Relaxed structures from a DFT study of the Ga vacancy at the As core of the 90° Shockley partial in GaAs (F-43m)

They can include metastable forms and reference structures, such as a clean host or a free molecule. Learned potentials proposed many of the starting structures, and made any amorphous part.

The defect in the dipole's cell (As288Ga287, charge -1), relaxed in r2SCAN:
575
Lattice="19.6274 -19.6999 0.0151 21.968 19.6999 -0.0305 0 0 16.0337" pbc="T T T"
As 20.438 -16.828 0.014
Ga 22.728 -16.004 0.013
As 22.625 -13.547 0.007
Ga 18.019 -12.699 0.009
As 10.985 -10.25 0.015
As 17.974 -10.241 0.005
Ga 20.291 -9.43 0.004
As 20.316 -6.973 0.004
Ga 29.447 -6.272 0.01
Ga 22.631 -6.152 0.001
Ga 8.594 -6.123 0.016
As 29.382 -3.821 0.003
As 8.5 -3.665 0.018
As 22.742 -3.695 -0.003
As 36.194 -3.729 0.043
Ga 3.808 -2.873 0.019
Ga 18.183 -2.862 -0.002
Ga 25.058 -2.864 -0.001
As 18.53 -0.418 -0.002
Ga 27.927 0.311 0.022
Ga 1.111 0.412 0.031
As 21.152 2.872 -0.006
As 14.366 3.005 -0.01
Ga 30.641 3.595 0.007
Ga 23.492 3.695 -0.005
Ga 16.648 3.759 -0.001
As 30.627 6.085 0.017
As 16.714 6.197 0.006
As 23.594 6.153 -0.005
Ga 19.008 6.999 -0.003
Ga 25.93 6.955 0.001
Ga 32.956 6.961 -0.009
As 12.131 9.42 -0.012
As 19.021 9.449 0.005
As 25.954 9.42 -0.004
Ga 14.42 10.233 0.033
Ga 28.282 10.238 0.009
Ga 21.322 10.266 -0.005
As 21.277 12.722 -0.004
As 28.248 12.708 -0.006
Ga 16.664 13.515 0.014
Ga 23.583 13.538 -0.009
As 23.469 15.994 -0.014
Ga 18.839 16.819 -0.002
Ga 31.697 -3.407 0.146
As 3.452 -0.421 0.083
Ga 7.912 0.394 0.059
As 14.382 12.684 0.081
Ga 13.89 0.623 0.269
As 32.253 0.167 1.327
Ga 11.647 0.61 1.302
Ga 12.174 -6.052 1.942
As 12.236 -3.569 1.851
As 34.707 -0.373 1.857
Ga 24.328 0.405 1.936
As 31.946 2.636 1.927
As 10.976 2.933 1.895
Ga 8.711 7.015 1.945
As 16.991 -16.804 2.017
Ga 19.294 -15.984 2.02
As 19.178 -13.531 2.013
As 26.053 -13.506 1.988
Ga 14.504 -12.72 2.012
Ga 21.481 -12.718 2.01
As 21.436 -10.264 2.006
As 28.309 -10.251 1.988
As 14.479 -10.245 2.005
Ga 30.618 -9.486 2.002
Ga 9.819 -9.4 2.027
Ga 16.809 -9.421 2.013
Ga 23.735 -9.44 2.007
As 30.593 -7.053 2.013
As 16.838 -6.955 2.017
As 23.751 -6.992 2.005
As 9.826 -6.906 2.015
Ga 26.052 -6.186 2.006
Ga 19.173 -6.146 2.01
As 5.023 -3.68 2.03
As 19.295 -3.687 2.015
As 26.126 -3.744 1.996
Ga 21.632 -2.856 2.001
Ga 28.394 -2.868 2.033
Ga 14.679 -2.806 1.978
Ga 35.022 -2.84 2.003
As 29.068 -0.551 1.951
As 21.965 -0.41 1.984
Ga 17.502 0.416 2.03
Ga 39.28 0.442 1.995
As 4.246 2.869 2.002
As 17.723 2.875 2.003
As 24.665 2.855 1.981
Ga 27.062 3.629 1.98
Ga 34.261 3.627 1.964
Ga 20.03 3.7 2.001
Ga 6.5 3.752 1.961
Ga 13.218 3.825 1.967
As 27.11 6.106 1.993
As 34.146 6.107 1.983
As 13.274 6.245 2
As 20.133 6.158 2.001
Ga 29.466 6.894 2.038
Ga 15.575 7 2.008
Ga 22.446 6.981 1.999
As 15.576 9.441 2.025
As 22.475 9.442 2
As 29.475 9.395 2.009
Ga 17.866 10.261 2.008
Ga 24.793 10.259 1.999
As 17.819 12.711 2.012
As 24.761 12.722 1.997
Ga 20.11 13.536 2
Ga 27.081 13.556 2.001
As 19.994 15.989 1.998
Ga 22.279 16.818 1.989
As 21.964 19.276 1.996
Ga 32.852 -6.177 2.099
Ga 7.342 -2.798 2.065
As 15.211 -0.396 2.058
Ga 4.653 0.419 2.07
As 7.035 -0.343 2.205
As 32.763 -3.676 2.255
As 11.756 -0.362 3.631
Ga 27.74 0.283 3.811
Ga 11.187 -2.752 3.912
Ga 35.76 0.46 3.941
Ga 9.865 3.802 3.924
As 9.852 6.235 3.941
As 20.446 -16.824 4.024
Ga 22.738 -15.998 4.024
As 15.696 -13.524 4.017
As 22.625 -13.547 4.015
Ga 18.014 -12.708 4.017
Ga 24.915 -12.724 4.007
As 10.983 -10.284 4.018
As 17.976 -10.251 4.013
As 24.865 -10.279 4.007
Ga 27.158 -9.476 3.998
Ga 13.303 -9.395 4.002
Ga 20.292 -9.437 4.011
As 20.319 -6.981 4.01
As 27.15 -7.046 4.007
As 13.318 -6.903 3.981
Ga 29.452 -6.304 4.023
Ga 22.63 -6.155 4.007
Ga 15.674 -6.108 4.02
Ga 8.671 -6.011 4.025
As 29.42 -3.903 3.998
As 22.742 -3.703 4.003
As 36.182 -3.7 4.002
As 15.77 -3.641 4.029
As 8.696 -3.501 4.031
Ga 3.781 -2.884 4.022
Ga 25.055 -2.881 3.994
Ga 18.153 -2.845 4.017
As 3.448 -0.427 4.023
As 25.384 -0.445 3.95
As 38.116 -0.405 3.963
Ga 1.132 0.42 4.007
Ga 14.055 0.398 4.045
Ga 20.875 0.419 4.023
As 28.196 2.729 3.984
As 14.291 2.874 3.954
As 21.168 2.872 3.999
As 35.451 2.898 4.005
As 7.581 2.997 3.99
Ga 30.664 3.322 4.05
Ga 16.585 3.693 3.999
Ga 23.511 3.689 3.984
Ga 37.776 3.721 3.992
As 30.655 5.921 3.997
As 16.683 6.151 4.008
As 23.608 6.154 3.994
Ga 32.944 6.913 3.994
Ga 12.141 7.027 4
Ga 18.984 6.971 4.002
Ga 25.945 6.962 3.989
As 19.007 9.426 4.005
As 25.978 9.437 3.995
As 12.126 9.457 4.007
Ga 14.422 10.248 4.019
Ga 21.309 10.253 4.003
Ga 28.312 10.273 4.001
As 21.265 12.709 4.003
As 28.308 12.764 3.997
Ga 16.663 13.543 4.004
Ga 23.57 13.528 3.998
As 23.45 15.983 3.994
Ga 18.823 16.838 3.989
As 18.522 -0.402 4.075
As 14.391 12.693 4.054
Ga 31.548 -2.848 4.316
Ga 8.072 0.606 4.292
As 31.03 -0.466 4.742
Ga 10.312 0.598 5.328
As 28.807 -0.643 5.812
As 10.949 2.923 5.904
As 16.975 -16.816 6.031
Ga 19.283 -15.994 6.029
As 19.17 -13.538 6.024
As 26.05 -13.507 6.025
Ga 14.513 -12.7 6.018
Ga 21.476 -12.724 6.022
As 21.431 -10.269 6.018
As 28.309 -10.259 6
As 14.486 -10.233 6.005
Ga 30.607 -9.472 6.029
Ga 9.818 -9.413 6.018
Ga 16.816 -9.421 6.014
Ga 23.731 -9.446 6.01
As 16.848 -6.961 6.009
As 23.744 -7 6.013
As 30.597 -7.045 6.038
As 9.824 -6.917 6.024
Ga 26.046 -6.206 6.011
Ga 12.169 -6.058 6.004
Ga 19.181 -6.148 6.012
As 26.101 -3.768 6.013
As 4.996 -3.711 6.017
As 19.307 -3.693 6.008
As 12.222 -3.568 6.003
Ga 28.398 -3.035 6
Ga 21.643 -2.862 6.008
Ga 35.059 -2.907 6.024
Ga 7.301 -2.817 6.014
As 34.767 -0.456 5.958
As 22.003 -0.419 6.01
Ga 24.34 0.416 5.974
Ga 39.277 0.427 5.965
As 4.24 2.872 6.017
As 17.702 2.872 6.007
As 24.653 2.863 5.99
Ga 27.031 3.645 5.962
Ga 13.238 3.719 5.967
Ga 20.024 3.691 5.998
Ga 34.248 3.689 6.036
Ga 6.504 3.752 6.02
As 27.105 6.114 5.988
As 13.261 6.171 5.986
As 20.128 6.153 6.004
As 34.162 6.151 6.007
Ga 29.469 6.874 5.98
Ga 8.713 7.003 5.962
Ga 15.552 6.986 6.006
Ga 22.444 6.971 5.996
As 15.561 9.436 6.021
As 22.47 9.431 6.003
As 29.476 9.381 5.99
Ga 17.858 10.25 6.003
Ga 24.789 10.244 5.997
As 17.816 12.7 5.998
As 24.749 12.706 5.998
Ga 20.104 13.537 6.003
Ga 27.067 13.533 5.992
As 19.985 15.993 5.994
Ga 22.275 16.823 5.996
As 21.992 19.286 5.987
Ga 32.879 -6.238 6.087
As 32.837 -3.811 6.145
Ga 14.633 -2.779 6.054
As 6.751 -0.406 6.097
Ga 4.471 0.408 6.062
Ga 17.324 0.425 6.069
As 31.954 2.759 6.148
As 14.93 -0.328 6.195
Ga 32.48 0.335 6.485
As 10.201 -0.39 7.636
Ga 10.809 -2.779 7.911
Ga 27.897 0.384 7.905
Ga 35.915 0.387 7.916
Ga 9.88 3.77 7.924
As 20.441 -16.828 8.035
Ga 22.73 -16 8.031
As 15.685 -13.53 8.028
As 22.63 -13.542 8.025
Ga 18.006 -12.709 8.029
Ga 24.911 -12.681 8.017
As 10.981 -10.259 8.032
As 17.969 -10.249 8.024
As 24.879 -10.239 8.015
Ga 13.312 -9.417 8.012
Ga 20.288 -9.433 8.022
Ga 27.182 -9.437 8.004
As 20.317 -6.975 8.022
As 27.195 -6.992 8.014
As 13.349 -6.943 7.988
Ga 22.633 -6.151 8.018
Ga 29.499 -6.197 8.037
Ga 8.592 -6.126 8.027
Ga 15.696 -6.137 8.015
As 36.207 -3.779 8.012
As 8.499 -3.668 8.031
As 15.823 -3.68 8.009
As 22.748 -3.693 8.019
As 29.559 -3.748 8.032
Ga 3.803 -2.876 8.034
Ga 18.181 -2.862 8.014
Ga 25.069 -2.866 8.01
As 18.537 -0.418 8.012
As 25.497 -0.428 7.952
As 38.22 -0.43 7.989
Ga 20.864 0.423 7.991
As 28.198 2.828 7.977
As 35.454 2.829 8.026
As 7.638 2.875 7.999
As 21.156 2.873 8.004
As 14.367 3.005 8.003
Ga 23.498 3.694 7.992
Ga 37.761 3.712 8.014
Ga 16.647 3.764 8.009
As 30.615 6.077 8.027
As 9.846 6.204 7.96
As 16.711 6.203 8.011
As 23.597 6.152 8.002
Ga 25.936 6.949 7.996
Ga 32.945 6.949 8.009
Ga 12.142 6.984 7.989
Ga 19.007 7.005 8.008
As 12.132 9.414 8
As 25.955 9.414 8.002
As 19.015 9.455 8.012
Ga 14.422 10.228 8.036
Ga 28.287 10.222 7.998
Ga 21.319 10.266 8.007
As 21.27 12.722 8.008
As 28.25 12.696 7.997
Ga 16.674 13.484 8.011
Ga 23.578 13.536 8.004
As 23.463 15.992 8.001
Ga 18.833 16.806 8.008
As 3.451 -0.423 8.105
Ga 1.112 0.411 8.059
Ga 7.912 0.393 8.076
Ga 30.602 3.588 8.064
As 14.388 12.667 8.075
Ga 31.87 -3 8.234
Ga 13.89 0.623 8.282
As 32.438 -0.628 8.799
Ga 11.647 0.609 9.316
As 34.727 -0.609 9.818
As 12.236 -3.567 9.866
Ga 24.319 0.419 9.949
As 10.977 2.931 9.91
As 16.989 -16.817 10.036
Ga 19.293 -15.988 10.038
As 19.175 -13.535 10.029
As 26.051 -13.511 10.004
Ga 14.474 -12.745 10.031
Ga 21.48 -12.717 10.026
As 14.466 -10.261 10.024
As 21.439 -10.261 10.022
As 28.306 -10.262 10.003
Ga 30.614 -9.511 10.015
Ga 9.818 -9.391 10.037
Ga 16.799 -9.432 10.029
Ga 23.74 -9.434 10.021
As 30.6 -7.086 10.023
As 16.833 -6.963 10.034
As 23.762 -6.983 10.02
As 9.826 -6.9 10.028
Ga 26.067 -6.174 10.013
Ga 19.168 -6.149 10.026
Ga 12.174 -6.049 9.957
As 5.022 -3.687 10.042
As 19.29 -3.689 10.031
As 26.154 -3.72 10.013
Ga 35.094 -3.028 10.045
Ga 21.625 -2.855 10.014
Ga 28.46 -2.934 10.022
Ga 14.679 -2.803 9.993
As 28.798 -0.484 9.99
As 21.962 -0.408 10.002
Ga 17.504 0.421 10.042
Ga 39.253 0.426 10.018
As 4.248 2.865 10.018
As 17.724 2.881 10.014
As 24.645 2.866 9.998
Ga 34.156 3.566 10.024
Ga 6.501 3.748 9.977
Ga 20.032 3.705 10.013
Ga 27.024 3.653 10.002
Ga 13.219 3.822 9.982
As 27.097 6.125 10.008
As 34.107 6.071 10.007
As 13.276 6.24 10.014
As 20.133 6.164 10.014
Ga 29.443 6.933 10.031
Ga 8.708 7.007 9.96
Ga 15.578 6.994 10.021
Ga 22.449 6.981 10.01
As 15.578 9.431 10.033
As 22.473 9.441 10.013
As 29.467 9.421 10.017
Ga 17.867 10.255 10.025
Ga 24.794 10.254 10.01
As 17.819 12.702 10.029
As 24.759 12.718 10.01
Ga 20.108 13.529 10.018
Ga 27.081 13.548 10.009
As 19.989 15.982 10.014
Ga 22.273 16.813 10.007
As 21.947 19.27 10.018
Ga 32.878 -6.289 10.131
Ga 7.341 -2.801 10.079
As 15.213 -0.394 10.072
Ga 4.655 0.416 10.088
As 31.716 2.755 10.131
As 7.036 -0.346 10.222
As 32.839 -3.863 10.267
Ga 31.044 0.379 10.54
As 11.758 -0.36 11.647
Ga 11.188 -2.749 11.927
Ga 27.649 0.384 11.941
Ga 9.864 3.795 11.94
As 20.454 -16.828 12.035
Ga 22.743 -15.999 12.038
As 15.682 -13.543 12.03
As 22.625 -13.548 12.03
Ga 18.004 -12.719 12.03
Ga 24.915 -12.726 12.022
As 10.982 -10.259 12.036
As 17.97 -10.259 12.028
As 24.864 -10.28 12.022
Ga 27.158 -9.481 12.011
Ga 13.304 -9.384 12.018
Ga 20.288 -9.441 12.025
As 20.317 -6.983 12.023
As 27.149 -7.049 12.019
As 13.319 -6.895 11.997
Ga 29.459 -6.339 12.022
Ga 22.629 -6.154 12.019
Ga 15.675 -6.104 12.035
Ga 8.671 -6.007 12.041
As 29.446 -3.925 12.006
As 22.738 -3.699 12.013
As 15.769 -3.638 12.044
As 8.696 -3.499 12.047
Ga 3.782 -2.891 12.037
Ga 25.05 -2.876 12.005
Ga 18.15 -2.842 12.032
As 3.446 -0.433 12.038
As 25.339 -0.426 11.99
As 38.052 -0.425 11.972
Ga 1.129 0.414 12.02
Ga 20.867 0.424 12.039
Ga 35.649 0.408 11.974
As 28.156 2.814 12.034
As 14.293 2.875 11.971
As 21.163 2.876 12.017
As 35.423 2.858 12.014
As 7.581 2.991 12.006
Ga 16.588 3.694 12.016
Ga 23.503 3.696 12.011
Ga 37.76 3.698 11.998
As 9.851 6.227 11.956
As 16.684 6.152 12.026
As 23.604 6.159 12.014
Ga 32.945 6.949 12.013
Ga 12.141 7.012 12.016
Ga 18.985 6.972 12.021
Ga 25.941 6.968 12.017
As 12.129 9.437 12.022
As 19.006 9.428 12.028
As 25.974 9.442 12.015
Ga 21.31 10.25 12.021
Ga 28.305 10.286 12.018
As 21.264 12.707 12.022
As 28.306 12.773 12.012
Ga 16.68 13.498 12.049
Ga 23.57 13.523 12.014
As 23.449 15.979 12.01
Ga 18.835 16.825 12.017
As 36.214 -3.752 12.079
As 18.517 -0.398 12.09
Ga 14.057 0.4 12.06
Ga 30.569 3.615 12.105
As 30.602 6.098 12.066
Ga 14.437 10.192 12.051
As 14.419 12.62 12.084
Ga 31.631 -2.995 12.252
Ga 8.075 0.601 12.308
As 31.151 -0.61 12.909
Ga 10.313 0.597 13.345
As 28.824 -0.629 13.823
As 10.949 2.921 13.922
As 16.986 -16.82 14.027
Ga 19.292 -15.996 14.034
As 19.171 -13.54 14.036
As 26.047 -13.512 14.041
Ga 14.518 -12.695 14.031
Ga 21.476 -12.725 14.035
As 21.429 -10.269 14.032
As 28.305 -10.269 14.015
As 14.487 -10.228 14.018
Ga 30.607 -9.495 14.04
Ga 9.819 -9.396 14.041
Ga 16.818 -9.419 14.029
Ga 23.729 -9.448 14.023
As 30.589 -7.067 14.049
As 16.849 -6.959 14.024
As 23.738 -7 14.025
As 9.825 -6.904 14.042
Ga 26.039 -6.207 14.018
Ga 12.171 -6.05 14.021
Ga 19.181 -6.148 14.027
As 26.083 -3.764 14.02
As 4.998 -3.71 14.035
As 19.304 -3.693 14.022
As 12.223 -3.563 14.02
Ga 28.373 -3.028 13.956
Ga 21.638 -2.862 14.023
Ga 7.303 -2.818 14.031
As 34.713 -0.456 14.048
As 21.982 -0.417 14.031
Ga 24.309 0.426 14.023
Ga 39.256 0.421 13.966
As 4.24 2.869 14.032
As 17.701 2.873 14.027
As 24.637 2.872 14.024
Ga 6.504 3.748 14.035
Ga 13.239 3.716 13.986
Ga 20.022 3.691 14.02
Ga 27.01 3.659 14.039
Ga 34.238 3.708 14.033
As 27.093 6.131 14.03
As 13.262 6.167 14.007
As 20.128 6.153 14.024
As 34.163 6.167 14.016
Ga 8.712 6.994 13.976
Ga 15.557 6.972 14.035
Ga 22.444 6.971 14.02
As 22.471 9.432 14.023
As 29.463 9.434 14.032
Ga 17.862 10.243 14.037
Ga 24.79 10.246 14.021
As 17.822 12.695 14.05
As 24.75 12.706 14.018
Ga 20.11 13.535 14.027
Ga 27.068 13.534 14.014
As 19.994 15.992 14.023
Ga 22.282 16.822 14.016
As 21.98 19.283 13.993
Ga 32.889 -6.315 14.096
As 32.864 -3.863 14.144
Ga 35.079 -2.898 14.08
Ga 14.633 -2.776 14.072
As 6.753 -0.407 14.114
Ga 4.472 0.405 14.075
Ga 17.322 0.427 14.087
As 31.921 2.824 14.09
Ga 29.434 6.953 14.054
As 15.569 9.418 14.062
As 14.928 -0.326 14.212
Ga 32.496 0.474 14.742
As 10.202 -0.389 15.655
Ga 10.81 -2.777 15.93
Ga 9.88 3.771 15.942
As 15.702 -13.513 16.038
Ga 24.905 -12.692 16.032
As 24.864 -10.253 16.031
Ga 27.166 -9.466 16.019
Ga 13.317 -9.411 16.027
As 27.149 -7.028 16.028
As 13.352 -6.938 16.004
Ga 15.699 -6.134 16.031
As 15.824 -3.678 16.026
As 25.498 -0.434 15.962
As 38.23 -0.42 16.007
Ga 20.854 0.422 16.017
Ga 35.94 0.434 15.952
As 28.232 2.785 16
As 7.637 2.876 16.017
As 35.5 2.874 15.994
Ga 37.8 3.733 16.007
As 9.846 6.206 15.977
Ga 12.142 6.986 16.009
